Relaxed surfaces of InAs18Si54 (P-3m1)

Miller indices refer to the conventional cell with roughly a = 11.3 Å, c = 15.2 Å. A slab's termination, or an adsorbate's site, needn't be the most stable one. Unless it was free, the lattice is the bulk crystal's, which may come from another functional.

A (0001) slab (36 As, 2 In and 108 Si atoms), relaxed in r2SCAN:
146
Lattice="11.3251 0 0 0 19.6157 0 0 0 29.3649" pbc="T T F"
In 0 0.006 7.088
As 3.77 2.174 9.315
As 7.555 2.174 9.315
As 5.663 5.446 9.3
As 1.896 5.458 9.295
As 9.429 5.458 9.295
As 0 8.721 9.299
As 3.775 8.72 9.3
As 7.55 8.72 9.3
As 1.889 11.991 9.294
As 5.663 11.985 9.3
As 9.436 11.991 9.294
As 3.779 15.247 9.29
As 7.546 15.247 9.29
As 0 15.268 9.308
As 5.663 18.532 9.287
As 0 2.155 9.39
As 1.864 18.538 9.387
As 9.461 18.538 9.387
Si 0 4.405 10.343
Si 3.775 4.363 10.349
Si 7.55 4.363 10.349
Si 1.887 7.637 10.346
Si 5.663 7.63 10.343
Si 9.438 7.637 10.346
Si 0 10.904 10.338
Si 3.774 10.9 10.342
Si 7.551 10.9 10.342
Si 1.89 14.166 10.343
Si 5.663 14.162 10.346
Si 9.435 14.166 10.343
Si 3.814 17.411 10.343
Si 7.511 17.411 10.343
Si 1.91 1.102 10.411
Si 5.663 1.085 10.355
Si 9.415 1.102 10.411
Si 0 17.411 10.409
Si 1.893 1.092 12.742
Si 5.663 1.091 12.697
Si 9.432 1.092 12.742
Si 0 4.357 12.69
Si 3.775 4.356 12.689
Si 7.55 4.356 12.689
Si 1.886 7.627 12.688
Si 5.663 7.626 12.683
Si 9.439 7.627 12.688
Si 0 10.903 12.676
Si 3.772 10.9 12.683
Si 7.553 10.9 12.683
Si 1.885 14.169 12.684
Si 5.663 14.169 12.688
Si 9.44 14.169 12.684
Si 0 17.43 12.74
Si 3.777 17.437 12.69
Si 7.548 17.437 12.69
Si 0 -0.001 13.53
Si 1.889 3.28 13.515
Si 5.663 3.271 13.504
Si 9.436 3.28 13.515
Si 0 6.538 13.5
Si 3.776 6.536 13.494
Si 7.549 6.536 13.494
Si 1.883 9.811 13.491
Si 5.663 9.809 13.483
Si 9.442 9.811 13.491
Si 0 13.078 13.498
Si 3.771 13.079 13.494
Si 7.554 13.079 13.494
Si 1.897 16.341 13.514
Si 5.663 16.346 13.503
Si 9.428 16.341 13.514
Si 3.784 19.61 13.518
Si 7.541 19.61 13.518
Si 3.774 6.528 15.85
Si 7.551 6.528 15.85
Si 1.878 9.813 15.847
Si 5.663 9.808 15.835
Si 9.447 9.813 15.847
Si 0 -0.001 15.882
Si 1.887 3.272 15.871
Si 5.663 3.27 15.865
Si 9.438 3.272 15.871
Si 0 6.537 15.86
Si 0 13.077 15.862
Si 3.765 13.083 15.851
Si 7.56 13.083 15.851
Si 1.891 16.345 15.871
Si 5.663 16.346 15.867
Si 9.434 16.345 15.871
Si 3.779 19.612 15.874
Si 7.546 19.612 15.874
Si 3.769 8.716 16.623
Si 7.556 8.716 16.623
Si 5.663 11.993 16.625
Si 0 2.182 16.682
Si 3.776 2.18 16.677
Si 7.549 2.18 16.677
Si 1.887 5.451 16.676
Si 5.663 5.451 16.675
Si 9.438 5.451 16.676
Si 0 8.717 16.668
Si 1.886 11.987 16.675
Si 9.439 11.987 16.675
Si 0 15.254 16.677
Si 3.778 15.255 16.681
Si 7.548 15.255 16.681
Si 1.89 18.524 16.682
Si 5.663 18.521 16.689
Si 9.435 18.524 16.682
Si 0 2.178 19.022
Si 3.775 2.171 19.018
Si 7.55 2.171 19.018
Si 1.887 5.444 19.016
Si 5.663 5.402 19.022
Si 9.438 5.444 19.016
Si 0 8.722 19.009
Si 3.753 8.706 18.954
Si 7.573 8.706 18.954
Si 1.849 12.013 19.022
Si 5.663 12.012 18.956
Si 9.477 12.013 19.022
Si 0 15.261 19.019
Si 3.773 15.258 19.021
Si 7.552 15.258 19.021
Si 1.889 18.524 19.023
Si 5.663 18.52 19.027
Si 9.437 18.524 19.023
As 1.892 7.634 20.049
As 9.433 7.634 20.049
As 5.663 7.652 19.975
As 3.799 10.885 19.978
As 7.526 10.885 19.978
As 1.887 1.087 20.065
As 5.663 1.087 20.066
As 9.438 1.087 20.065
As 3.767 4.35 20.07
As 7.558 4.35 20.07
As 0 4.361 20.064
As 0 10.892 20.078
As 1.883 14.177 20.075
As 5.663 14.156 20.057
As 9.442 14.177 20.075
As 0 17.438 20.065
As 3.774 17.432 20.071
As 7.551 17.432 20.071
In 5.663 9.802 22.277

A (0001) slab (18 As, 1 In and 54 Si atoms), relaxed in r2SCAN with the first 27 atoms held:
73
Lattice="11.3251 0 0 -5.6626 9.8078 0 0 0 27.2549" pbc="T T F"
Si 1.893 1.093 12.711
Si 5.663 1.087 12.671
Si 9.432 1.093 12.711
Si 0 4.372 12.702
Si 3.773 4.36 12.671
Si 7.552 4.36 12.671
Si -1.876 7.622 12.702
Si 1.876 7.622 12.702
Si 5.663 7.622 12.711
Si 0 0 13.505
Si -1.89 3.278 13.503
Si 1.89 3.278 13.503
Si 5.663 3.269 13.469
Si -3.769 6.532 13.503
Si 0 6.539 13.54
Si 3.769 6.532 13.503
Si -1.879 9.806 13.503
Si 1.879 9.806 13.503
Si 5.663 3.269 15.825
Si 0 0 15.86
Si 3.784 0.002 15.862
Si 7.541 0.002 15.862
Si 1.894 3.276 15.862
Si 9.432 3.276 15.862
Si 0 6.539 15.896
Si 3.772 6.53 15.862
Si 7.553 6.53 15.862
In 0 0 7.091
As 3.77 2.176 9.296
As 7.555 2.176 9.296
As -1.886 5.45 9.28
As 1.886 5.45 9.28
As 5.663 5.455 9.296
As 0 8.717 9.28
As 0 2.159 9.374
As -3.793 8.728 9.374
As 3.793 8.728 9.374
Si 5.663 1.083 10.332
Si 3.769 4.362 10.332
Si 7.556 4.362 10.332
Si 1.907 1.101 10.384
Si 9.418 1.101 10.384
Si 0 4.411 10.35
Si -1.842 7.602 10.35
Si 1.842 7.602 10.35
Si 5.663 7.606 10.384
Si 0 2.184 16.662
Si 3.783 2.184 16.663
Si 7.542 2.184 16.663
Si -1.89 5.447 16.688
Si 1.89 5.447 16.688
Si 5.663 5.44 16.663
Si -3.771 8.716 16.662
Si 0 8.721 16.688
Si 3.771 8.716 16.662
Si 0 2.182 19.004
Si 3.78 2.182 19.007
Si 7.546 2.182 19.007
Si -1.89 5.448 19.026
Si 1.89 5.448 19.026
Si 5.663 5.444 19.007
Si -3.773 8.717 19.004
Si 0 8.721 19.026
Si 3.773 8.717 19.004
As 1.888 1.09 20.042
As 9.437 1.09 20.042
As 5.663 7.627 20.042
As 5.663 1.096 20.06
As 0 4.354 20.061
As 3.78 4.356 20.06
As 7.545 4.356 20.06
As -1.892 7.631 20.061
As 1.892 7.631 20.061

A (30-31) slab (72 As, 4 In and 216 Si atoms), relaxed in r2SCAN with the first 109 atoms held:
292
Lattice="11.3251 0 0 5.6626 46.1293 0 0 0 27.0198" pbc="T T F"
Si 1.894 5.492 11.717
Si 5.663 5.529 11.719
Si 9.432 5.492 11.717
Si 3.784 20.869 11.713
Si 7.541 20.869 11.713
Si 11.325 20.872 11.711
Si 5.663 36.212 11.704
Si 9.435 36.248 11.703
Si 13.215 36.248 11.703
As 3.781 1.136 11.875
As 7.544 1.136 11.875
As 11.325 1.144 11.875
As 5.663 16.51 11.884
As 9.43 16.591 11.9
As 13.22 16.591 11.9
As 7.554 31.895 11.882
As 15.096 31.895 11.882
As 11.325 31.97 11.887
As 3.771 12.149 12.042
As 7.554 12.149 12.042
As 11.325 12.074 12.037
As 5.663 27.534 12.039
As 9.43 27.453 12.024
As 13.22 27.453 12.024
As 7.544 42.908 12.049
As 11.325 42.9 12.049
As 15.106 42.908 12.049
Si 1.89 7.796 12.221
Si 5.663 7.832 12.22
Si 9.435 7.796 12.221
Si 3.784 23.175 12.211
Si 7.541 23.175 12.211
Si 11.325 23.172 12.212
Si 5.663 38.515 12.205
Si 9.432 38.552 12.206
Si 13.219 38.552 12.206
Si 5.663 1.969 13.123
Si 1.893 1.93 13.163
Si 9.432 1.93 13.163
Si 3.819 17.33 13.197
Si 7.506 17.33 13.197
Si 11.325 17.344 13.193
Si 5.663 32.681 13.172
Si 9.422 32.726 13.166
Si 13.228 32.726 13.166
Si 9.432 23.716 13.449
Si 13.218 23.716 13.449
Si 7.539 39.103 13.441
Si 11.325 39.095 13.44
Si 15.112 39.103 13.441
Si 11.325 8.346 13.461
Si 3.773 8.379 13.455
Si 7.552 8.379 13.455
Si 5.663 23.756 13.452
In 11.325 29.363 13.559
Si 1.89 4.217 13.663
Si 5.663 4.25 13.657
Si 9.436 4.217 13.663
Si 3.787 19.622 13.677
Si 7.539 19.622 13.677
Si 11.325 19.631 13.678
Si 5.663 34.969 13.666
Si 9.432 35.009 13.669
Si 13.218 35.009 13.669
Si 5.663 26.045 13.946
Si 7.506 41.396 13.921
Si 11.325 41.382 13.925
Si 15.144 41.396 13.921
Si 11.325 10.627 13.995
Si 3.77 10.666 13.955
Si 7.555 10.666 13.955
Si 9.422 25.999 13.952
Si 13.228 25.999 13.952
Si 3.772 4.8 14.897
Si 7.553 4.8 14.897
Si 11.325 4.765 14.898
Si 5.663 20.21 14.913
Si 9.432 20.173 14.912
Si 13.219 20.173 14.912
Si 7.541 35.551 14.907
Si 11.325 35.553 14.906
Si 15.109 35.551 14.907
As 1.892 0.447 15.077
As 9.434 0.447 15.077
As 5.663 0.522 15.081
As 3.781 15.817 15.069
As 7.544 15.817 15.069
As 11.325 15.825 15.07
As 5.663 31.191 15.079
As 9.43 31.272 15.094
As 13.22 31.272 15.094
As 1.882 11.46 15.243
As 5.663 11.452 15.243
As 9.443 11.46 15.243
As 3.771 26.83 15.236
As 7.554 26.83 15.236
As 11.325 26.755 15.231
As 9.43 42.135 15.218
As 13.22 42.135 15.218
As 5.663 42.215 15.234
Si 3.769 7.104 15.401
Si 7.556 7.104 15.401
Si 11.325 7.067 15.399
Si 5.663 22.513 15.414
Si 9.435 22.477 15.415
Si 13.215 22.477 15.415
Si 7.541 37.856 15.405
Si 11.325 37.854 15.407
Si 15.109 37.856 15.405
Si 11.325 20.227 7.345
Si 1.891 4.92 7.538
Si 9.434 4.92 7.538
Si 3.84 10.652 7.537
Si 7.485 10.652 7.537
Si 5.663 25.999 7.546
Si 7.552 41.379 7.487
Si 15.098 41.379 7.487
Si 9.43 35.699 7.626
Si 13.221 35.699 7.626
Si 9.415 26.011 7.916
Si 13.235 26.011 7.916
Si 3.74 20.362 8.016
Si 7.585 20.362 8.016
Si 5.663 5.068 8.126
Si 5.663 35.804 8.107
Si 11.325 10.658 8.188
Si 11.325 41.477 8.222
Si 11.325 6.071 8.374
Si 3.674 6.198 8.422
Si 7.651 6.198 8.422
Si 9.573 21.49 8.369
Si 13.077 21.49 8.369
Si 5.663 21.583 8.423
As 3.814 27.365 8.446
As 7.511 27.365 8.446
As 11.325 27.385 8.441
Si 11.325 36.87 8.379
Si 7.627 36.968 8.427
Si 15.023 36.968 8.427
As 1.881 2.571 8.529
As 9.444 2.571 8.529
As 5.663 2.664 8.515
As 1.936 11.996 8.486
As 5.663 11.985 8.493
As 9.389 11.996 8.486
As 11.325 17.915 8.526
As 3.769 17.981 8.522
As 7.556 17.981 8.522
As 9.43 33.343 8.476
As 13.22 33.343 8.476
As 5.663 33.4 8.51
As 5.663 42.625 8.493
As 9.365 42.775 8.475
As 13.285 42.775 8.475
In 5.663 45.615 8.848
Si 3.789 8.585 8.906
Si 7.536 8.585 8.906
Si 5.663 23.958 8.91
Si 7.543 39.355 8.906
Si 15.107 39.355 8.906
Si 11.325 8.425 8.997
Si 9.43 23.848 8.963
Si 13.22 23.848 8.963
Si 11.325 39.228 8.99
In 11.325 14.357 9.672
Si 3.755 2.78 10.034
Si 7.57 2.78 10.034
Si 11.325 2.795 10.037
Si 5.663 18.146 10.041
Si 9.467 18.175 10.031
Si 13.183 18.175 10.031
Si 7.578 33.528 10.018
Si 15.072 33.528 10.018
Si 11.325 33.556 9.963
Si 1.918 8.92 10.247
Si 9.407 8.92 10.247
Si 5.663 8.961 10.249
Si 3.791 24.311 10.246
Si 7.534 24.311 10.246
Si 11.325 24.291 10.239
Si 5.663 39.694 10.254
Si 9.409 39.707 10.251
Si 13.241 39.707 10.251
Si 3.779 5.042 10.502
Si 7.546 5.042 10.502
Si 11.325 5.053 10.494
Si 5.663 20.403 10.503
Si 9.431 20.432 10.484
Si 13.219 20.432 10.484
Si 7.552 35.781 10.49
Si 11.325 35.8 10.476
Si 15.098 35.781 10.49
Si 3.813 26.608 10.725
Si 7.512 26.608 10.725
Si 11.325 26.579 10.721
Si 1.899 11.199 10.777
Si 5.663 11.248 10.762
Si 9.426 11.199 10.777
Si 5.663 41.98 10.799
Si 9.447 41.994 10.771
Si 13.203 41.994 10.771
Si 3.759 1.39 16.337
Si 7.567 1.39 16.337
Si 9.445 16.73 16.348
Si 13.205 16.73 16.348
Si 11.325 1.346 16.358
Si 5.663 16.732 16.351
Si 7.512 32.117 16.393
Si 11.325 32.146 16.397
Si 15.138 32.117 16.393
Si 1.888 7.553 16.634
Si 5.663 7.554 16.588
Si 9.437 7.553 16.634
Si 3.773 22.949 16.627
Si 7.552 22.949 16.627
Si 11.325 22.928 16.641
Si 5.663 38.323 16.613
Si 9.431 38.294 16.636
Si 13.22 38.294 16.636
Si 11.325 3.632 16.871
Si 3.765 3.667 16.868
Si 7.561 3.667 16.868
Si 5.663 19.025 16.855
Si 9.423 19.019 16.864
Si 13.227 19.019 16.864
Si 7.534 34.413 16.872
Si 11.325 34.434 16.879
Si 15.116 34.413 16.872
Si 1.842 9.816 17.088
Si 5.663 9.809 17.07
Si 9.484 9.816 17.088
Si 3.744 25.201 17.101
Si 7.581 25.201 17.101
Si 5.663 40.58 17.077
Si 9.468 40.552 17.083
Si 13.182 40.552 17.083
Si 11.325 25.173 17.155
In 11.325 44.477 17.789
Si 11.325 19.523 18.13
Si 1.879 4.039 18.187
Si 5.663 3.98 18.18
Si 9.446 4.039 18.187
Si 3.779 19.419 18.176
Si 7.546 19.419 18.176
Si 5.663 34.764 18.209
Si 9.429 34.873 18.156
Si 13.221 34.873 18.156
As 11.325 0.574 18.637
As 3.801 0.654 18.626
As 7.524 0.654 18.626
As 3.767 9.964 18.591
As 7.558 9.964 18.591
As 11.325 10.028 18.624
As 9.388 15.943 18.647
As 13.262 15.943 18.647
As 5.663 15.989 18.631
As 5.663 25.331 18.605
As 9.432 25.393 18.641
As 13.218 25.393 18.641
As 7.557 40.744 18.594
As 15.093 40.744 18.594
As 11.325 40.808 18.592
Si 1.748 6.417 18.732
Si 5.663 6.353 18.662
Si 9.577 6.417 18.732
Si 3.686 21.788 18.702
Si 7.64 21.788 18.702
Si 11.325 21.878 18.743
As 11.325 31.338 18.676
As 7.51 31.36 18.672
As 15.141 31.36 18.672
Si 5.663 37.139 18.694
Si 9.572 37.229 18.751
Si 13.078 37.229 18.751
Si 11.325 17.283 18.922
Si 3.724 7.573 18.998
Si 7.601 7.573 18.998
Si 5.663 22.931 19.008
Si 7.586 38.363 19.088
Si 15.065 38.363 19.088
Si 9.414 32.711 19.205
Si 13.236 32.711 19.205
Si 1.861 1.923 19.434
Si 9.464 1.923 19.434
Si 3.8 17.335 19.446
Si 7.525 17.335 19.446
Si 9.438 23.048 19.536
Si 13.213 23.048 19.536
Si 5.663 1.959 19.565
Si 5.663 32.725 19.578
Si 11.325 7.712 19.703
Si 11.325 38.497 19.764

A (10-11) slab (36 As, 2 In and 108 Si atoms), relaxed in r2SCAN:
146
Lattice="11.3251 0 0 5.6626 17.9427 0 0 0 29.7347" pbc="T T F"
Si 1.879 2.221 7.144
Si 5.663 2.224 7.145
Si 9.446 2.221 7.144
Si 11.325 15.271 7.166
As 11.325 12.741 7.469
As 7.573 12.768 7.494
As 15.078 12.768 7.494
Si 1.849 4.411 7.732
Si 9.476 4.411 7.732
Si 7.604 15.183 7.727
Si 15.046 15.183 7.727
Si 5.663 4.4 7.766
As 3.759 5.673 8.493
As 7.566 5.673 8.493
As 11.325 5.711 8.513
Si 3.771 2.029 8.568
Si 7.554 2.029 8.568
Si 11.325 2.069 8.586
Si 5.663 16.018 8.646
Si 9.589 15.952 8.64
Si 13.061 15.952 8.64
Si 5.663 12.48 8.938
Si 9.478 12.455 8.972
Si 13.172 12.455 8.972
Si 3.782 0.059 9.83
Si 7.543 0.059 9.83
Si 11.325 0.113 9.855
As 9.437 10.286 10.034
As 13.213 10.286 10.034
Si 3.747 3.819 10.091
Si 7.578 3.819 10.091
Si 11.325 3.861 10.111
As 5.663 10.34 10.054
Si 5.663 14.339 10.291
Si 9.453 14.334 10.301
Si 13.197 14.334 10.301
In 5.663 7.149 10.642
Si 1.9 0.2 11.237
Si 5.663 0.199 11.243
Si 9.425 0.2 11.237
As 5.663 4.181 11.527
Si 11.325 10.516 11.535
Si 3.757 10.562 11.537
Si 7.568 10.562 11.537
As 1.889 4.237 11.572
As 9.436 4.237 11.572
Si 7.56 14.394 11.606
Si 11.325 14.376 11.642
Si 15.09 14.394 11.606
Si 1.891 2.102 12.657
Si 5.663 2.08 12.692
Si 9.434 2.102 12.657
As 11.325 8.41 12.735
As 3.777 8.483 12.783
As 7.548 8.483 12.783
Si 7.555 16.395 12.789
Si 11.325 16.392 12.801
Si 15.095 16.395 12.789
Si 11.325 12.429 12.901
Si 7.551 12.468 12.903
Si 15.099 12.468 12.903
As 11.325 2.379 14.145
Si 5.663 16.411 14.13
As 3.771 2.395 14.158
As 7.554 2.395 14.158
Si 9.436 16.431 14.151
Si 13.214 16.431 14.151
Si 5.663 8.713 14.276
Si 9.47 8.684 14.25
Si 13.18 8.684 14.25
Si 5.663 12.506 14.254
Si 9.441 12.502 14.255
Si 13.209 12.502 14.255
Si 3.807 0.395 15.484
Si 7.518 0.395 15.484
Si 11.325 0.366 15.458
Si 5.663 14.516 15.481
Si 9.441 14.52 15.479
Si 13.209 14.52 15.479
As 5.663 6.701 15.589
As 9.434 6.684 15.577
As 13.217 6.684 15.577
Si 5.663 10.611 15.605
Si 9.436 10.591 15.584
Si 13.214 10.591 15.584
Si 7.551 14.554 16.831
Si 11.325 14.593 16.833
Si 15.099 14.554 16.831
Si 3.77 10.627 16.945
Si 7.555 10.627 16.945
Si 11.325 10.63 16.933
As 1.885 0.596 16.952
As 9.44 0.596 16.952
As 5.663 0.67 17
Si 11.325 7 17.043
Si 3.771 6.977 17.078
Si 7.554 6.977 17.078
Si 7.56 12.629 18.128
Si 11.325 12.646 18.093
Si 15.09 12.629 18.128
As 3.774 4.843 18.163
As 7.552 4.843 18.163
As 11.325 4.899 18.207
Si 7.568 16.46 18.197
Si 11.325 16.506 18.2
Si 15.083 16.46 18.197
Si 3.763 8.879 18.498
Si 7.563 8.879 18.498
Si 11.325 8.88 18.492
In 11.325 1.931 19.093
Si 5.663 12.683 19.443
Si 9.453 12.689 19.433
Si 13.197 12.689 19.433
Si 5.663 5.219 19.624
Si 1.915 5.261 19.644
Si 9.41 5.261 19.644
As 5.663 16.682 19.681
As 9.437 16.736 19.701
As 13.213 16.736 19.701
Si 5.663 8.967 19.88
Si 9.445 9.021 19.905
Si 13.205 9.021 19.905
Si 5.663 14.542 20.797
Si 9.478 14.567 20.763
Si 13.172 14.567 20.763
Si 5.663 7.01 21.149
Si 5.663 11.004 21.089
Si 9.589 11.071 21.095
Si 13.061 11.071 21.095
As 1.904 3.406 21.241
As 5.663 3.368 21.222
As 9.422 3.406 21.241
Si 9.434 7.05 21.167
Si 13.217 7.05 21.167
Si 3.814 4.669 22.003
Si 7.511 4.669 22.003
Si 11.325 4.68 21.969
Si 7.604 11.839 22.008
Si 15.046 11.839 22.008
As 7.573 14.255 22.241
As 15.078 14.255 22.241
As 11.325 14.282 22.266
Si 3.783 6.858 22.591
Si 7.542 6.858 22.591
Si 11.325 6.856 22.59
Si 11.325 11.752 22.568

A (03-31) slab (72 As, 4 In and 216 Si atoms), relaxed in r2SCAN with the first 92 atoms held:
292
Lattice="11.3251 0 0 -5.6626 46.1293 0 0 0 26.8759" pbc="T T F"
As 1.892 15.16 11.224
As 9.434 15.16 11.224
As 0 30.538 11.231
As 3.781 30.545 11.228
As 7.544 30.545 11.228
As -1.895 45.84 11.238
As 1.895 45.84 11.238
As 5.663 45.92 11.218
As 5.663 15.09 11.251
In 5.663 2.085 11.841
As 3.767 4.46 12.444
As 7.558 4.46 12.444
As 0 35.21 12.431
As 0 4.38 12.463
As -1.882 19.754 12.454
As 1.882 19.754 12.454
As 5.663 19.762 12.451
As -3.771 35.14 12.458
As 3.771 35.14 12.458
Si 1.876 7.956 12.801
Si 5.663 7.964 12.798
Si 9.449 7.956 12.801
Si 0 23.328 12.781
Si 3.773 23.3 12.8
Si 7.552 23.3 12.8
Si -1.893 38.715 12.789
Si 1.893 38.715 12.789
Si 5.663 38.677 12.803
Si 0 11.307 13.18
Si 3.772 11.275 13.195
Si 7.553 11.275 13.195
Si 0 21.031 13.243
Si -1.894 26.649 13.181
Si 1.894 26.649 13.181
Si 5.663 26.614 13.195
Si -3.784 42.026 13.185
Si 0 42.024 13.188
Si 3.784 42.026 13.185
Si 1.844 5.671 13.317
Si 5.663 5.682 13.307
Si 9.481 5.671 13.317
Si 3.77 21.012 13.296
Si 7.555 21.012 13.296
Si -1.903 36.429 13.281
Si 1.903 36.429 13.281
Si 5.663 36.39 13.304
Si 1.893 14.606 13.58
Si 5.663 14.587 13.633
Si 9.432 14.606 13.58
Si 0 29.936 13.569
Si 3.819 29.947 13.559
Si 7.506 29.947 13.559
Si -1.903 45.319 13.595
Si 1.903 45.319 13.595
Si 5.663 45.357 13.572
Si 0 9.004 13.681
Si 3.769 8.97 13.695
Si 7.556 8.97 13.695
Si -1.89 24.343 13.68
Si 1.89 24.343 13.68
Si 5.663 24.312 13.696
Si -3.784 39.722 13.691
Si 0 39.724 13.688
Si 3.784 39.722 13.691
Si 1.89 12.319 14.076
Si 5.663 12.291 14.095
Si 9.436 12.319 14.076
Si 0 27.655 14.078
Si 3.787 27.663 14.075
Si 7.539 27.663 14.075
Si -1.893 43.033 14.086
Si 1.893 43.033 14.086
Si 5.663 43.071 14.073
As 5.663 0.409 14.445
As 1.892 0.479 14.418
As 9.434 0.479 14.418
As 0 15.857 14.425
As 3.781 15.864 14.422
As 7.544 15.864 14.422
As -1.895 31.159 14.432
As 1.895 31.159 14.432
As 5.663 31.238 14.413
In 0 33.533 15.035
As 1.882 5.073 15.648
As 5.663 5.081 15.645
As 9.443 5.073 15.648
As 0 20.529 15.625
As -1.895 35.908 15.638
As 1.895 35.908 15.638
As 3.771 20.459 15.652
As 7.554 20.459 15.652
As 5.663 35.828 15.658
Si 5.663 23.824 7.227
Si -3.768 39.198 7.233
Si 0 39.218 7.223
Si 3.768 39.198 7.233
Si 0 8.405 7.277
Si 3.777 8.391 7.259
Si 7.548 8.391 7.259
Si -1.895 23.773 7.26
Si 1.895 23.773 7.26
Si 1.893 9.727 7.546
Si 5.663 9.721 7.533
Si 9.432 9.727 7.546
Si -1.886 40.543 7.526
Si 1.886 40.543 7.526
Si 5.663 40.513 7.532
Si 0 25.098 7.554
Si 3.763 25.133 7.555
Si 7.562 25.133 7.555
As 3.773 13.5 7.945
As 7.552 13.5 7.945
Si -1.89 42.792 7.946
Si 1.89 42.792 7.946
Si 5.663 42.764 7.933
As -3.788 44.289 7.941
As 3.788 44.289 7.941
Si 1.882 11.983 7.956
Si 5.663 11.978 7.957
Si 9.443 11.983 7.956
As 0 13.503 7.955
Si 0 27.357 7.963
Si 3.766 27.387 7.956
Si 7.559 27.387 7.956
As -1.876 28.886 7.976
As 1.876 28.886 7.976
As 5.663 28.885 7.981
As 0 44.307 7.97
As 5.663 35.61 8.855
As 3.868 19.392 9.101
As 7.457 19.392 9.101
As -1.905 34.777 9.05
As 1.905 34.777 9.05
As 1.881 3.883 9.181
As 9.444 3.883 9.181
As 0 19.221 9.15
Si -1.911 22.704 9.444
Si 1.911 22.704 9.444
Si -3.794 38.195 9.428
Si 0 38.207 9.419
Si 3.794 38.195 9.428
As 5.663 3.665 9.455
Si 0 7.361 9.465
Si 3.792 7.355 9.455
Si 7.533 7.355 9.455
Si 5.663 22.905 9.452
Si 0 35.854 9.823
Si 1.896 10.612 9.993
Si 5.663 10.613 9.986
Si 9.429 10.612 9.993
Si 0 25.959 9.995
Si 3.767 26.01 9.998
Si 7.558 26.01 9.998
Si -1.895 41.391 9.966
Si 1.895 41.391 9.966
Si 5.663 41.396 9.986
Si 0 5.013 10.063
Si 3.74 4.998 10.061
Si 7.585 4.998 10.061
Si -1.842 20.345 10.079
Si 1.842 20.345 10.079
Si 5.663 20.621 10.071
Si -3.693 35.848 10.115
Si 3.693 35.848 10.115
In 5.663 17.717 10.342
Si 0 13.842 10.402
Si 3.726 13.831 10.381
Si 7.599 13.831 10.381
Si -1.886 29.225 10.427
Si 1.886 29.225 10.427
Si 5.663 29.221 10.429
Si -3.818 44.599 10.376
Si 0 44.561 10.412
Si 3.818 44.599 10.376
Si 1.896 8.265 10.479
Si 5.663 8.283 10.482
Si 9.429 8.265 10.479
Si 0 23.602 10.45
Si 3.745 23.689 10.494
Si 7.58 23.689 10.494
Si -1.885 39.063 10.473
Si 1.885 39.063 10.473
Si 5.663 39.075 10.495
Si 0 11.58 10.928
Si 3.789 11.577 10.946
Si 7.537 11.577 10.946
Si -1.875 26.96 10.933
Si 1.875 26.96 10.933
Si 5.663 26.958 10.947
Si -3.77 42.348 10.935
Si 0 42.309 10.934
Si 3.77 42.348 10.935
Si 0 8.661 15.929
Si 3.787 8.658 15.942
Si 7.538 8.658 15.942
Si -1.874 24.042 15.93
Si 1.874 24.042 15.93
Si 5.663 24.039 15.948
Si -3.77 39.4 15.941
Si 0 39.439 15.942
Si 3.77 39.4 15.941
Si 0 6.397 16.446
Si 3.777 6.393 16.449
Si 7.548 6.393 16.449
Si 1.917 11.93 16.382
Si 9.408 11.93 16.382
Si 5.663 12.016 16.426
Si 0 27.336 16.394
Si 3.766 27.354 16.397
Si 7.559 27.354 16.397
Si -1.885 42.685 16.402
Si 1.885 42.685 16.402
Si 5.663 42.673 16.381
In 0 17.901 16.534
Si -1.937 21.788 16.495
Si 1.937 21.788 16.495
Si 5.663 21.777 16.474
Si -3.818 37.149 16.5
Si 3.818 37.149 16.5
Si 0 37.187 16.464
Si 0 14.997 16.805
Si 3.821 15.274 16.797
Si 7.504 15.274 16.797
Si -1.922 30.621 16.815
Si 1.922 30.621 16.815
Si 5.663 30.606 16.813
Si -3.693 45.9 16.761
Si 3.693 45.9 16.761
Si 1.895 9.609 16.878
Si 9.43 9.609 16.878
Si 5.663 9.66 16.881
Si 0 25.006 16.89
Si 3.767 25.007 16.882
Si 7.558 25.007 16.882
Si -1.895 40.357 16.91
Si 1.895 40.357 16.91
Si 5.663 40.352 16.889
Si 0 45.894 17.053
Si 0 12.713 17.424
Si 3.751 12.915 17.432
Si 7.574 12.915 17.432
Si -1.871 28.264 17.421
Si 1.871 28.264 17.421
Si 5.663 28.258 17.411
As 0 31.954 17.421
Si -3.794 43.553 17.448
Si 3.794 43.553 17.448
Si 0 43.541 17.457
As 5.663 16.397 17.725
As -3.782 31.736 17.695
As 3.782 31.736 17.695
As 3.758 0.842 17.826
As 7.567 0.842 17.826
As -1.795 16.226 17.775
As 1.795 16.226 17.775
As 0 0.008 18.021
As 0 6.733 18.895
As 3.787 6.732 18.899
As 7.538 6.732 18.899
Si 1.897 8.232 18.919
Si 9.428 8.232 18.919
Si 5.663 8.261 18.913
As -1.889 22.119 18.931
As 1.889 22.119 18.931
As 5.663 22.116 18.921
Si 0 23.641 18.918
Si 3.78 23.635 18.92
Si 7.545 23.635 18.92
As 0 37.44 18.906
As -3.788 37.459 18.935
As 3.788 37.459 18.935
Si -1.89 38.956 18.93
Si 1.89 38.956 18.93
Si 5.663 38.984 18.943
Si 1.9 10.486 19.321
Si 5.663 10.521 19.322
Si 9.426 10.486 19.321
Si 0 25.898 19.343
Si 3.769 25.892 19.33
Si 7.556 25.892 19.33
Si 5.663 41.235 19.344
Si -1.886 41.205 19.35
Si 1.886 41.205 19.35
Si 0 11.795 19.648
Si 3.768 11.846 19.616
Si 7.557 11.846 19.616
Si -1.886 27.228 19.617
Si 1.886 27.228 19.617
Si 5.663 27.214 19.598
Si -3.768 42.55 19.643
Si 3.768 42.55 19.643
Si 0 42.53 19.653
